Relaxed point defects in CuMgInTe3 (Cm)

Each is one defect in a periodic cell, named by the atoms that it adds and removes. Nearby atoms may have rearranged, and its site needn't be the most stable one. Unless it was free, the lattice is the bulk crystal's, which may come from another functional.

Cu in place of one Te atom (Cu9In8Mg8Te23, charge -3), loosely relaxed in r2SCAN+rVV10:
48
Lattice="2.6695 8.8859 -5.6816 2.6695 -8.8859 -5.6816 -12.0784 0 -5.6785" pbc="T T T"
Cu -6.73 0.002 -16.985
In -6.12 -1.929 -12.995
In -6.121 1.936 -12.997
Cu -7.575 0.004 -12.306
Te -6.758 -4.486 -11.829
Te -6.76 4.492 -11.83
Te 0.516 -2.188 -11.749
Te 0.517 2.191 -11.749
Cu -9.298 -4.509 -11.377
Cu -2.099 -2.181 -11.399
Cu -2.099 2.182 -11.399
Cu -9.299 4.515 -11.373
Te -3.062 0.001 -10.39
Mg -5.795 0.003 -10.324
Te -2.574 -4.487 -10.228
Te -2.575 4.489 -10.227
Te -9.821 -6.649 -10.067
Te -9.946 -2.338 -10.081
Te -9.946 2.344 -10.08
Te -9.82 6.656 -10.064
Mg -5.264 -4.412 -9.487
Mg 2.255 -2.194 -9.451
Mg 2.255 2.198 -9.451
Mg -5.265 4.414 -9.488
In -0.951 -0.001 -8.399
Te -5.85 -2.044 -8.144
Te -5.851 2.047 -8.144
Te -5.97 -6.611 -8.015
Te 1.472 -4.45 -7.956
Te 1.472 4.454 -7.954
Te -5.97 6.612 -8.016
Te 2.142 0.002 -7.752
In -1.359 -4.443 -7.697
In -1.359 4.446 -7.697
In -8.581 -2.224 -7.648
In -8.58 2.229 -7.648
Te -2.056 -2.107 -6.289
Te -2.056 2.108 -6.291
Te -9.484 0.003 -6.152
Cu -4.618 -2.182 -5.795
Cu -4.618 2.184 -5.795
Cu 2.404 0.004 -5.206
Te -5.267 0.001 -4.518
Mg -0.626 -2.233 -3.889
Mg -0.627 2.237 -3.891
Mg -7.955 0.001 -3.747
Te -1.18 0.002 -2.279
In -3.996 0.001 -2.028

Cu in place of one Te atom (Cu9In8Mg8Te23, charge +2, atomic moments summing to 0.6 μB), relaxed in r2SCAN+rVV10:
48
Lattice="2.6695 8.8859 -5.6816 2.6695 -8.8859 -5.6816 -12.0784 0 -5.6785" pbc="T T T"
Cu -6.59 -0.001 -16.502
Te -3.214 -2.143 -13.7
Te -3.214 2.141 -13.7
In -5.982 -2.203 -13.397
In -5.982 2.201 -13.399
In -0.414 -0.002 -13.064
Te -6.802 -4.41 -11.801
Te -6.838 -0.001 -11.834
Te -6.803 4.406 -11.802
Cu -9.3 -4.546 -11.407
Cu -1.889 -2.169 -11.437
Cu -9.379 -0.002 -11.37
Cu -1.891 2.169 -11.435
Cu -9.301 4.54 -11.404
Te -2.657 -4.368 -10.263
Te -2.657 4.368 -10.263
Te -2.595 -0.001 -10.197
Mg -5.272 -0.001 -9.516
Mg -5.269 -4.468 -9.438
Mg 2.061 -2.217 -9.391
Mg 2.059 2.217 -9.393
Mg -5.27 4.464 -9.438
Cu -9.763 -0.004 -8.948
Te -5.891 -2.214 -7.964
Te -5.891 2.211 -7.962
Te 1.406 -4.448 -7.886
Te 1.427 0 -7.901
Te 1.407 4.448 -7.886
In -1.423 -4.425 -7.81
In -1.422 4.424 -7.81
In -8.631 -2.356 -7.721
In -1.36 -0.001 -7.729
In -8.63 2.354 -7.72
Te -9.689 0 -6.348
Te -2.269 -2.206 -6.21
Te -2.269 2.205 -6.21
Te -1.989 -6.553 -6.097
Te -1.986 6.553 -6.096
Cu -4.808 -2.256 -5.625
Cu -4.807 2.256 -5.623
Te 2.054 -6.624 -4.455
Te 2.131 -2.285 -4.536
Te -5.257 -0.001 -4.527
Te 2.132 2.281 -4.533
Te 2.055 6.621 -4.455
Mg -0.536 -2.76 -4.185
Mg -0.534 2.762 -4.187
Mg -7.971 -0.001 -4.084

Cu in place of one Te atom (Cu9In8Mg8Te23, charge -2, atomic moments summing to 0.5 μB), relaxed in r2SCAN+rVV10:
48
Lattice="2.6695 8.8859 -5.6816 2.6695 -8.8859 -5.6816 -12.0784 0 -5.6785" pbc="T T T"
Cu -6.72 0.003 -16.986
Mg -2.635 0.001 -15.109
Te -3.346 -2.233 -13.645
Te -3.349 2.234 -13.644
In -6.19 -1.948 -12.976
In -6.197 1.956 -12.984
Cu -7.63 0.004 -12.264
Te -6.748 -4.532 -11.836
Te 0.541 -2.198 -11.802
Te 0.539 2.202 -11.802
Te -6.751 4.537 -11.835
Cu -9.287 -4.523 -11.378
Cu -2.053 -2.202 -11.405
Cu -2.054 2.205 -11.405
Cu -9.289 4.531 -11.37
Mg -5.657 0 -10.304
Te -2.815 0.001 -10.298
Te -2.599 -4.484 -10.243
Te -2.599 4.486 -10.243
Te -9.819 -6.66 -10.059
Te -9.911 -2.328 -10.124
Te -9.913 2.333 -10.123
Te -9.816 6.67 -10.052
Mg -5.29 -4.473 -9.465
Mg 2.257 -2.22 -9.513
Mg 2.255 2.226 -9.512
Mg -5.29 4.474 -9.466
Te -5.824 -2.059 -8.181
Te -5.824 2.06 -8.181
Te 1.505 -4.44 -7.962
In -1.128 0.001 -7.992
Te 1.506 4.444 -7.957
Te 1.918 0.002 -7.854
In -1.316 -4.468 -7.761
In -1.316 4.472 -7.76
In -8.559 -2.199 -7.682
In -8.559 2.202 -7.681
Te -2.079 -2.192 -6.226
Te -9.48 0.001 -6.165
Te -2.079 2.195 -6.227
Cu -4.66 -2.183 -5.814
Cu -4.66 2.184 -5.813
Cu 2.322 0.003 -5.308
Te -5.29 0.001 -4.541
Mg -0.564 -2.231 -3.854
Mg -0.564 2.233 -3.854
Te -1.163 0.001 -2.277
In -3.984 0.002 -2.074

Cu in place of one Te atom (Cu9In8Mg8Te23, charge -4, atomic moments summing to 0.5 μB), relaxed in r2SCAN+rVV10:
48
Lattice="2.6695 8.8859 -5.6816 2.6695 -8.8859 -5.6816 -12.0784 0 -5.6785" pbc="T T T"
In -6.066 -1.769 -13.162
In -6.065 1.775 -13.165
Cu -7.495 0.004 -12.161
Te -6.755 -4.334 -11.877
Te -6.754 4.34 -11.877
Te 0.516 -2.178 -11.728
Te 0.516 2.181 -11.728
Cu -9.288 -4.433 -11.423
Cu -2.121 -2.141 -11.387
Cu -2.121 2.144 -11.388
Cu -9.287 4.439 -11.422
Cu -9.42 0.002 -10.713
Te -3.167 0.002 -10.368
Te -9.826 -6.615 -10.195
Te -2.579 -4.456 -10.212
Te -2.579 4.458 -10.211
Te -9.825 6.623 -10.194
Mg -5.963 0.002 -10.121
Te -10.002 -2.345 -10.033
Te -10.001 2.348 -10.034
Mg -5.287 -4.381 -9.524
Mg -5.287 4.385 -9.524
Mg 2.295 -2.124 -9.436
Mg 2.295 2.128 -9.436
In -0.908 0.001 -8.483
Te -5.898 -6.607 -8.059
Te -5.891 -2.099 -8.056
Te -5.89 2.102 -8.057
Te -5.899 6.61 -8.058
Te 1.446 -4.404 -7.991
Te 1.446 4.407 -7.99
In -1.376 -4.432 -7.676
Te 2.238 0.001 -7.655
In -1.376 4.435 -7.676
In -8.639 -2.291 -7.599
In -8.638 2.296 -7.599
Te -2.069 -2.091 -6.297
Te -2.068 2.093 -6.297
Te -9.479 0.002 -6.154
Cu -4.618 -2.208 -5.756
Cu -4.617 2.211 -5.757
Cu -12.065 0.004 -5.685
Te -5.236 0.002 -4.515
Mg -0.662 -2.262 -3.893
Mg -0.661 2.264 -3.893
Mg -7.923 0.001 -3.786
Te -1.204 0.001 -2.328
In -4.005 0.001 -2.014

Cu in place of one Mg atom (Cu9In8Mg7Te24, charge -1), relaxed in r2SCAN+rVV10:
48
Lattice="2.6695 8.8859 -5.6816 2.6695 -8.8859 -5.6816 -12.0784 0 -5.6785" pbc="T T T"
In -5.923 -2.224 -13.436
In -5.923 2.22 -13.438
Te -6.82 -4.435 -11.86
Te 0.532 -2.213 -11.869
Te -6.823 -0.002 -11.874
Te 0.534 2.21 -11.87
Te -6.82 4.43 -11.863
Cu -9.371 -4.44 -11.364
Cu -2.043 -2.205 -11.435
Cu -9.374 0 -11.37
Cu -2.043 2.21 -11.438
Cu -9.372 4.438 -11.362
Te -9.953 -6.666 -10.189
Te -2.616 -4.426 -10.228
Te -2.607 0 -10.211
Te -9.962 2.214 -10.178
Te -2.62 4.425 -10.23
Te -9.951 6.664 -10.187
Mg -5.292 -4.505 -9.491
Mg 2.112 -2.223 -9.534
Mg -5.288 -0.005 -9.516
Mg 2.11 2.221 -9.532
Mg -5.296 4.493 -9.491
Te -5.832 -6.816 -8.08
Te -5.832 6.804 -8.079
Te 1.468 -4.434 -7.975
Te -5.915 -2.241 -7.991
Te 1.469 -0.002 -7.982
Te -5.913 2.23 -7.987
Te 1.466 4.432 -7.972
In -1.341 -4.435 -7.759
In -1.344 4.433 -7.762
In -8.712 -2.164 -7.691
In -1.334 -0.001 -7.75
In -8.711 2.159 -7.689
Te -2.171 -2.213 -6.157
Te -2.171 2.211 -6.159
Te -9.411 -0.003 -6.005
Cu -4.737 -2.184 -5.668
Cu -11.976 0.001 -5.672
Cu -4.738 2.181 -5.661
Te 2.115 -2.216 -4.502
Te -5.451 -0.003 -4.504
Cu -7.941 -0.007 -3.857
Mg -0.569 -2.216 -3.828
Mg -0.569 2.214 -3.83
Te -1.179 -0.001 -2.269
In -4.008 -0.002 -2.151

Cu in place of one In atom (Cu9In7Mg8Te24, charge -2), relaxed in r2SCAN+rVV10:
48
Lattice="2.6695 8.8859 -5.6816 2.6695 -8.8859 -5.6816 -12.0784 0 -5.6785" pbc="T T T"
Te -3.204 2.195 -13.651
Te -3.205 -2.201 -13.65
In -6.007 -2.232 -13.468
In -6.007 2.227 -13.467
Te 0.577 -2.047 -11.966
Te 0.578 2.042 -11.966
Te -6.833 -4.448 -11.851
Te -6.825 -0.003 -11.86
Te -6.834 4.443 -11.851
Cu -1.928 -2.222 -11.358
Cu -9.389 -0.004 -11.379
Cu -1.928 2.222 -11.363
Te -2.568 -4.443 -10.191
Te -2.585 -0.001 -10.189
Te -2.57 4.439 -10.193
Mg 2.012 -2.235 -9.608
Mg 2.011 2.228 -9.606
Mg -5.239 -4.461 -9.508
Mg -5.259 -0.003 -9.506
Mg -5.241 4.454 -9.507
Te 1.471 -4.442 -8.009
Te -5.888 -2.229 -7.967
Te 1.476 -0.004 -8.003
Te -5.888 2.223 -7.964
Te 1.469 4.437 -8.009
In -8.69 -2.205 -7.758
In -8.689 2.2 -7.757
In -1.337 -4.553 -7.686
In -1.324 -0.003 -7.714
In -1.34 4.547 -7.686
Te -2.126 -2.25 -6.174
Te -9.519 -0.003 -6.156
Te -2.128 2.244 -6.172
Cu 2.675 -4.454 -5.707
Cu 2.674 4.452 -5.708
Cu -4.683 -2.164 -5.641
Cu -4.686 2.16 -5.634
Te 2.07 -6.683 -4.543
Te 2.075 -2.227 -4.527
Te 2.079 2.222 -4.528
Te 2.072 6.682 -4.544
Te -5.13 -0.004 -4.341
Mg -7.793 -0.005 -3.881
Mg -0.618 -2.131 -3.77
Mg -0.614 2.124 -3.77
Te -1.425 -0.003 -2.285
Cu -4.013 -0.002 -2.027
Cu -0.03 0.003 -0.118

Cu in place of one In atom (Cu9In7Mg8Te24, charge -1, atomic moments summing to 0.7 μB), relaxed in r2SCAN+rVV10:
48
Lattice="2.6695 8.8859 -5.6816 2.6695 -8.8859 -5.6816 -12.0784 0 -5.6785" pbc="T T T"
In -6.02 -2.23 -13.466
In -6.02 2.225 -13.466
Te -6.829 -0.003 -11.858
Te -6.837 -4.437 -11.846
Te -6.836 4.433 -11.846
Cu -1.923 -2.208 -11.396
Cu -9.387 -0.003 -11.376
Cu -1.923 2.203 -11.397
Te -2.56 -4.406 -10.197
Te -2.574 -0.003 -10.201
Te -2.562 4.402 -10.198
Mg 2.016 -2.206 -9.641
Mg 2.017 2.201 -9.641
Mg -5.246 -4.434 -9.505
Mg -5.256 -0.003 -9.507
Mg -5.246 4.427 -9.504
Te -5.885 -6.678 -7.988
Te 1.476 -4.402 -8.014
Te 1.481 -0.003 -8.004
Te 1.476 4.398 -8.013
Te -5.884 6.672 -7.988
Te -5.886 -2.212 -7.924
Te -5.884 2.205 -7.923
In -8.698 -2.217 -7.751
In -1.319 -4.502 -7.694
In -1.313 -0.002 -7.722
In -8.696 2.212 -7.749
In -1.321 4.498 -7.695
Te -2.096 -6.83 -6.351
Te -2.096 6.825 -6.351
Te -9.524 -0.002 -6.166
Te -2.134 -2.23 -6.149
Te -2.135 2.225 -6.149
Cu 2.676 -4.436 -5.707
Cu 2.676 4.432 -5.707
Cu -4.7 -2.188 -5.59
Cu -4.7 2.182 -5.588
Te 2.074 -6.665 -4.55
Te 2.072 -2.219 -4.518
Te 2.074 2.214 -4.518
Te 2.074 6.661 -4.55
Te -5.163 -0.003 -4.338
Mg -7.862 -0.003 -3.884
Mg -0.612 -2.157 -3.744
Mg -0.611 2.152 -3.745
Te -1.387 -0.002 -2.244
Cu -3.95 -0.002 -2.07
Cu -0.015 -0.002 -0.064

Mg in place of one Te atom (Cu8In8Mg9Te23, charge +2), relaxed in r2SCAN+rVV10:
48
Lattice="2.6695 8.8859 -5.6816 2.6695 -8.8859 -5.6816 -12.0784 0 -5.6785" pbc="T T T"
In -5.94 2.533 -13.744
Te -3.464 -2.235 -13.609
Te -3.21 2.13 -13.603
In -6.276 -1.634 -12.981
Te -6.821 -4.395 -11.911
Te 0.432 -2.207 -11.912
Te 0.459 2.151 -11.922
Te -6.885 4.402 -11.856
Cu -9.35 -4.56 -11.458
Cu -2.132 -2.208 -11.398
Cu -9.413 4.505 -11.306
Cu -2.076 2.143 -11.247
Te -2.6 -4.555 -10.396
Mg -6.87 -0.284 -10.326
Te -9.891 2.199 -10.255
Te -2.663 4.472 -10.306
Te -9.905 -2.336 -10.235
Te -2.701 -0.065 -10.053
Te -9.863 6.675 -9.996
Mg 2.169 -2.307 -9.683
Mg -5.256 -4.607 -9.625
Mg 2.008 2.284 -9.541
Mg -5.322 4.502 -9.473
Mg -5.366 8.755 -9.504
Te -6.032 1.977 -8.418
Te -6.024 -2.235 -8.265
Te 1.482 -4.489 -8.059
Te 1.732 -0.057 -8.042
In -1.326 -4.594 -7.919
In -1.002 -0.053 -7.866
In -1.358 4.514 -7.852
Te 1.457 4.488 -7.946
In -8.803 -2.22 -7.66
In -8.758 2.261 -7.704
Mg -4.206 -0.093 -7.583
Te -2.108 -2.274 -6.347
Te -2.111 2.156 -6.34
Te -9.582 0.021 -6.174
Cu -4.729 2.112 -5.996
Cu -4.71 -2.222 -5.893
Cu 2.613 8.771 -5.72
Cu 2.505 -0.073 -5.576
Te 1.998 -6.742 -4.641
Te -5.35 -0.033 -4.638
Mg -0.595 -2.251 -3.935
Mg -0.576 2.168 -3.934
Te -1.186 -0.043 -2.371
In -3.976 -0.054 -2.156

Mg in place of one Te atom (Cu8In8Mg9Te23, charge +4), relaxed in r2SCAN+rVV10:
48
Lattice="2.6695 8.8859 -5.6816 2.6695 -8.8859 -5.6816 -12.0784 0 -5.6785" pbc="T T T"
Cu -6.47 0.001 -16.902
Mg -4.496 0.001 -14.965
Te -3.243 -2.115 -13.65
Te -3.241 2.116 -13.65
In -6.025 -2.365 -13.266
In -6.023 2.366 -13.266
In 1.852 0 -12.707
Te -6.86 0.001 -11.899
Te -6.907 -4.508 -11.743
Te -6.906 4.509 -11.742
Cu -2.009 -2.178 -11.387
Cu -2.009 2.173 -11.387
Te -2.599 -4.357 -10.167
Te -2.52 -0.002 -10.191
Te -2.599 4.353 -10.168
Te -9.86 -6.688 -10.114
Te -9.861 6.69 -10.114
Mg -5.191 0 -9.719
Mg -5.234 -4.621 -9.511
Mg 2.151 -2.243 -9.505
Mg 2.152 2.242 -9.503
Mg -5.234 4.622 -9.51
Te -5.927 -2.206 -8.065
Te -5.927 2.206 -8.066
Te 1.508 0 -8.032
Te 1.54 -4.434 -7.946
In -8.794 -2.39 -7.878
In -8.794 2.39 -7.878
Te 1.541 4.434 -7.945
In -1.219 -4.402 -7.757
In -1.256 0 -7.758
In -1.218 4.402 -7.758
Mg -6.347 0 -6.361
Te -9.163 0 -6.312
Te -2.134 -6.604 -6.179
Te -2.092 -2.188 -6.154
Te -2.091 2.188 -6.154
Te -2.135 6.603 -6.181
Cu -4.539 -2.721 -6.034
Cu -4.539 2.719 -6.035
Cu 2.687 0.002 -5.757
Cu 2.636 -4.476 -5.633
Cu 2.636 4.477 -5.631
Te 2.062 -2.206 -4.623
Te 2.061 2.207 -4.623
Mg -0.569 -2.263 -3.803
Mg -0.57 2.263 -3.803
Te -0.893 0 -2.203

Mg in place of one Te atom (Cu8In8Mg9Te23, charge -2, atomic moments summing to 0.9 μB), relaxed in r2SCAN+rVV10:
48
Lattice="2.6695 8.8859 -5.6816 2.6695 -8.8859 -5.6816 -12.0784 0 -5.6785" pbc="T T T"
In -6.099 -1.757 -13.126
In -6.103 1.765 -13.128
Te -6.731 -4.407 -11.936
Te -6.731 4.413 -11.937
Te 0.566 -2.206 -11.813
Te 0.565 2.208 -11.814
Mg -7.81 0.004 -11.688
Cu -2.023 -2.215 -11.472
Cu -2.023 2.216 -11.471
Cu -9.254 -4.517 -11.442
Cu -9.255 4.524 -11.44
Te -2.79 0 -10.385
Te -2.585 -4.433 -10.228
Te -2.584 4.436 -10.228
Te -9.817 -6.653 -10.15
Te -9.934 -2.339 -10.132
Te -9.933 2.345 -10.133
Te -9.815 6.661 -10.148
Mg -5.491 0 -9.789
Mg -5.299 -4.456 -9.557
Mg -5.298 4.457 -9.559
Mg 2.281 -2.216 -9.53
Mg 2.28 2.22 -9.53
Te -5.948 -6.643 -8.044
Te 1.498 -4.419 -7.995
Te -5.813 -2.181 -8.024
In -1.218 0.001 -8.02
Te -5.812 2.183 -8.025
Te 1.498 4.423 -7.994
Te -5.946 6.646 -8.046
Te 1.769 0.002 -7.88
In -1.312 -4.448 -7.755
In -1.311 4.45 -7.754
In -8.586 -2.225 -7.661
In -8.585 2.232 -7.662
Te -2.077 -2.184 -6.22
Te -9.466 0.004 -6.184
Te -2.076 2.187 -6.22
Cu -4.624 -2.224 -5.703
Cu -12.043 0.003 -5.681
Cu -4.623 2.227 -5.704
Cu 1.796 0.002 -5.281
Te -5.235 0.002 -4.529
Mg -0.576 -2.24 -3.859
Mg -0.576 2.243 -3.858
Mg -7.918 0.002 -3.795
Te -1.155 0.001 -2.318
In -3.962 0.001 -2.064

Mg in place of one Te atom (Cu8In8Mg9Te23, charge -4), relaxed in r2SCAN+rVV10:
48
Lattice="2.6695 8.8859 -5.6816 2.6695 -8.8859 -5.6816 -12.0784 0 -5.6785" pbc="T T T"
In -5.823 -1.545 -13.729
In -6.352 1.157 -12.71
Te -6.682 -3.996 -11.965
Te -6.746 4.102 -11.957
Te 0.533 -2.196 -11.744
Te 0.544 2.19 -11.735
Mg -7.76 -1.261 -11.485
Cu -2.085 2.159 -11.513
Cu -9.251 4.354 -11.518
Cu -9.386 -8.831 -11.359
Cu -9.198 -4.395 -11.358
Cu -2.097 -2.164 -11.4
Te -3.083 0.016 -10.416
Te -2.59 -4.435 -10.179
Te -2.561 4.407 -10.229
Te -9.685 -6.61 -10.089
Mg -5.776 0.064 -9.786
Mg -5.292 4.325 -9.623
Mg -5.324 -4.405 -9.504
Mg 2.421 2.154 -9.54
Mg -5.212 -8.787 -9.446
Mg 2.268 -2.161 -9.439
In -0.871 0.021 -8.471
Te -6.053 -6.6 -8.067
Te 1.43 4.341 -8.053
Te -5.72 6.587 -8.145
Te 1.461 -4.387 -7.929
Te -5.884 -2.153 -7.942
Te -5.94 2.205 -7.946
In -1.366 -4.419 -7.662
Te 2.396 0.007 -7.687
In -1.384 4.405 -7.699
In -8.748 2.365 -7.488
In -8.645 -2.38 -7.447
Te -2.076 -2.065 -6.317
Te -2.07 2.089 -6.291
Te -9.464 -0.025 -6.129
Cu -4.603 -2.226 -5.67
Cu -4.597 2.242 -5.694
Cu 2.136 0.011 -5.091
Te 2.161 6.565 -4.726
Te -5.204 0.016 -4.501
Te 2.032 2.377 -4.329
Te 1.976 -2.365 -4.236
Mg -0.786 -2.251 -3.874
Mg -0.693 2.301 -3.885
Te -1.202 0.035 -2.331
In -3.993 0.013 -2.007

Mg in place of one Te atom (Cu8In8Mg9Te23, charge +3, atomic moments summing to 0.4 μB), relaxed in r2SCAN+rVV10:
48
Lattice="2.6695 8.8859 -5.6816 2.6695 -8.8859 -5.6816 -12.0784 0 -5.6785" pbc="T T T"
Mg -4.378 0 -14.995
Te -3.244 -2.148 -13.66
Te -3.244 2.148 -13.66
In -6.033 -2.353 -13.294
In -6.032 2.352 -13.293
In 1.81 -0.001 -12.777
Te -6.856 -0.001 -11.897
Te -6.904 -4.513 -11.784
Te -6.904 4.513 -11.784
Cu -2.033 -2.191 -11.378
Cu -2.034 2.191 -11.377
Te -2.608 -4.405 -10.201
Te -2.557 0 -10.196
Te -2.608 4.405 -10.201
Te -9.863 -6.702 -10.146
Te -9.864 6.703 -10.146
Mg -5.234 0.001 -9.662
Mg -5.259 -4.552 -9.512
Mg 2.154 -2.243 -9.521
Mg 2.154 2.243 -9.521
Mg -5.26 4.552 -9.511
Te -5.925 -2.204 -8.069
Te -5.925 2.205 -8.069
Te 1.511 -4.438 -7.967
Te 1.496 0 -8.046
Te 1.511 4.438 -7.967
In -8.748 -2.356 -7.883
In -8.748 2.357 -7.884
In -1.26 -4.397 -7.778
In -1.273 -0.001 -7.768
In -1.259 4.396 -7.779
Te -9.114 0.001 -6.321
Te -2.154 -6.607 -6.187
Te -2.116 -2.19 -6.167
Te -2.116 2.189 -6.168
Te -2.154 6.606 -6.187
Cu -4.611 -2.521 -5.948
Mg -6.041 0.001 -5.854
Cu -4.61 2.521 -5.948
Cu 2.686 0 -5.77
Cu 2.636 -4.476 -5.657
Cu 2.637 4.477 -5.658
Cu -11.703 0.001 -5.581
Te 2.063 -2.211 -4.617
Te 2.063 2.212 -4.619
Mg -0.575 -2.255 -3.826
Mg -0.575 2.255 -3.826
Te -0.907 0 -2.213

Mg in place of one Te atom (Cu8In8Mg9Te23, charge -3, atomic moments summing to 0.4 μB), relaxed in r2SCAN+rVV10:
48
Lattice="2.6695 8.8859 -5.6816 2.6695 -8.8859 -5.6816 -12.0784 0 -5.6785" pbc="T T T"
In -6.036 -1.706 -13.136
In -6.035 1.71 -13.137
Te -6.746 -4.338 -11.942
Te -6.747 4.343 -11.943
Te 0.545 -2.198 -11.754
Te 0.545 2.199 -11.754
Mg -7.764 0.004 -11.651
Cu -2.069 -2.201 -11.48
Cu -2.069 2.204 -11.48
Cu -9.266 -4.48 -11.444
Cu -9.266 4.485 -11.444
Te -3.073 0.001 -10.551
Te -9.791 -6.633 -10.158
Te -2.558 -4.429 -10.206
Te -2.558 4.432 -10.207
Te -9.792 6.639 -10.159
Te -9.991 -2.342 -10.093
Te -9.99 2.347 -10.093
Mg -5.594 0.002 -9.66
Mg -5.278 -4.397 -9.594
Mg -5.279 4.402 -9.595
Mg 2.312 -2.214 -9.486
Mg 2.312 2.218 -9.485
In -0.986 0.001 -8.496
Te -5.91 -6.595 -8.108
Te -5.911 6.6 -8.108
Te 1.455 -4.43 -7.99
Te -5.849 -2.207 -7.957
Te -5.848 2.212 -7.958
Te 1.455 4.434 -7.991
Te 2.142 0.001 -7.8
In -1.363 -4.411 -7.683
In -1.363 4.414 -7.683
In -8.632 -2.261 -7.629
In -8.632 2.265 -7.628
Te -2.055 -2.074 -6.299
Te -2.055 2.076 -6.3
Te -9.467 0.001 -6.166
Cu -4.572 -2.223 -5.667
Cu -12.049 0.003 -5.676
Cu -4.572 2.227 -5.668
Cu 1.793 0.002 -5.253
Te -5.209 0.002 -4.496
Mg -0.663 -2.24 -3.899
Mg -0.663 2.245 -3.9
Mg -7.896 0.002 -3.787
Te -1.174 0.003 -2.314
In -3.973 0 -2.009

Mg in place of one Cu atom (Cu7In8Mg9Te24, charge +1), relaxed in r2SCAN+rVV10:
48
Lattice="2.6695 8.8859 -5.6816 2.6695 -8.8859 -5.6816 -12.0784 0 -5.6785" pbc="T T T"
In -5.984 -2.225 -13.367
In -5.983 2.223 -13.369
Te 0.52 -2.231 -11.858
Te 0.521 2.227 -11.858
Te -6.83 -4.45 -11.84
Te -6.845 -0.001 -11.848
Te -6.831 4.449 -11.841
Cu -9.367 -4.375 -11.404
Cu -2.015 -2.221 -11.354
Cu -9.38 0.001 -11.378
Cu -2.016 2.217 -11.357
Cu -9.367 4.376 -11.404
Te -2.594 -4.451 -10.223
Te -2.601 -0.001 -10.21
Te -2.594 4.446 -10.222
Mg -5.251 -4.45 -9.512
Mg 2.025 -2.233 -9.496
Mg -5.268 -0.004 -9.513
Mg 2.023 2.227 -9.495
Mg -5.252 4.446 -9.513
Te -5.883 -6.663 -7.968
Te 1.457 -4.46 -7.972
Te -5.872 -2.231 -7.983
Te 1.472 -0.003 -7.971
Te -5.869 2.226 -7.985
Te 1.455 4.453 -7.97
Te -5.884 6.657 -7.966
In -1.335 -4.449 -7.766
In -8.65 -2.287 -7.797
In -1.325 -0.002 -7.759
In -8.647 2.286 -7.795
In -1.337 4.444 -7.764
Te -2.147 -2.23 -6.203
Te -9.344 -0.002 -6.214
Te -2.147 2.224 -6.201
Cu -4.68 -2.224 -5.688
Mg -12.075 0.001 -5.678
Cu -4.679 2.22 -5.689
Te 2.102 -2.199 -4.534
Te -5.262 -0.002 -4.541
Te 2.103 2.199 -4.533
Te 2.058 -6.513 -4.435
Te 2.06 6.514 -4.435
Mg -0.578 -2.281 -3.893
Mg -0.576 2.27 -3.89
Mg -7.908 -0.004 -3.791
Te -1.272 -0.006 -2.448
In -4.066 -0.002 -2.058

In in place of one Te atom (Cu8In9Mg8Te23, charge +1), relaxed in r2SCAN+rVV10:
48
Lattice="2.6695 8.8859 -5.6816 2.6695 -8.8859 -5.6816 -12.0784 0 -5.6785" pbc="T T T"
Mg -3.052 -0.003 -15.209
Te -3.203 -2.228 -13.597
Te -3.202 2.223 -13.596
In -6.03 -2.249 -13.405
In -6.029 2.244 -13.404
Te -6.831 -4.439 -11.781
Te -6.836 -0.002 -11.848
Te -6.83 4.435 -11.781
Cu -9.385 -4.45 -11.374
Cu -1.873 -2.19 -11.353
Cu -1.875 2.191 -11.351
Cu -9.385 4.447 -11.375
Cu -9.382 -0.002 -11.331
Cu 5.237 -0.001 -11.195
Te -9.936 -2.239 -10.196
Te -2.547 0 -10.166
Te -9.935 2.236 -10.197
Te -2.578 -4.352 -10.102
Te -2.579 4.354 -10.103
Mg 2.022 -2.175 -9.59
Mg -5.222 -0.002 -9.573
Mg 2.023 2.174 -9.59
Mg -5.257 -4.452 -9.458
Mg -5.258 4.446 -9.456
Te 1.498 -4.385 -7.983
Te 1.498 4.385 -7.984
Te -5.923 -2.154 -7.924
Te 1.484 0 -7.943
Te -5.921 2.147 -7.919
In -8.756 -2.246 -7.704
In -1.293 0.001 -7.708
In -8.756 2.243 -7.704
In -1.269 -4.501 -7.635
In -1.269 4.504 -7.635
Te -2.069 -6.829 -6.328
Te -2.068 6.834 -6.329
Te -9.703 -0.002 -6.248
Te -2.058 -2.208 -6.075
Te -2.057 2.211 -6.074
Cu -4.547 -2.586 -5.857
Cu -4.547 2.583 -5.85
In -5.754 -0.007 -5.123
Te 2.07 -6.62 -4.474
Te 2.069 6.618 -4.475
Mg -0.495 -2.205 -3.702
Mg -0.494 2.207 -3.703
In -3.891 0.005 -2.76
Te -1.108 0.002 -2.194

In in place of one Te atom (Cu8In9Mg8Te23, charge -1), loosely relaxed in r2SCAN+rVV10:
48
Lattice="2.6695 8.8859 -5.6816 2.6695 -8.8859 -5.6816 -12.0784 0 -5.6785" pbc="T T T"
Te -3.339 2.195 -13.673
Te -3.45 -2.178 -13.646
In -6.371 -1.892 -13.33
In -6.206 1.818 -13.252
Te -6.772 -4.471 -11.949
Te 0.486 -2.234 -11.888
Te 0.522 2.196 -11.864
Te -6.751 4.408 -11.927
Cu -9.267 4.448 -11.456
Cu -9.278 -4.566 -11.43
Cu -2.088 -2.227 -11.447
Cu -2.049 2.203 -11.433
In -7.077 -0.062 -11.266
Te -9.919 -6.707 -10.201
Te -2.607 -4.426 -10.182
Te -9.903 -2.38 -10.176
Te -2.631 -0.01 -10.222
Te -9.845 2.239 -10.219
Te -2.64 4.396 -10.185
Mg -5.325 -4.541 -9.563
Mg 2.132 -2.26 -9.598
Mg 2.174 2.172 -9.573
Mg -5.355 4.563 -9.52
Mg -5.208 0.014 -9.179
Te 1.523 -4.467 -8.01
Te 1.501 -0.049 -7.995
Te 1.494 4.381 -8.015
Te -5.813 -2.346 -7.909
Te -5.817 2.344 -7.887
In -1.279 -4.482 -7.762
In -1.315 -0.023 -7.781
In -1.308 4.431 -7.769
In -8.604 -2.255 -7.693
In -8.605 2.184 -7.697
Te -2.089 -2.252 -6.172
Te -9.48 -0.033 -6.194
Te -2.094 2.201 -6.167
Cu -12.05 -0.029 -5.713
Cu -4.628 -2.277 -5.62
Cu -4.634 2.224 -5.596
Cu 2.245 -0.084 -5.502
Te 2.111 6.606 -4.606
Te -5.275 -0.029 -4.522
Mg -0.489 2.195 -3.866
Mg -0.53 -2.264 -3.836
Mg -7.966 -0.016 -3.774
Te -1.164 -0.019 -2.345
In -3.968 -0.016 -2.084
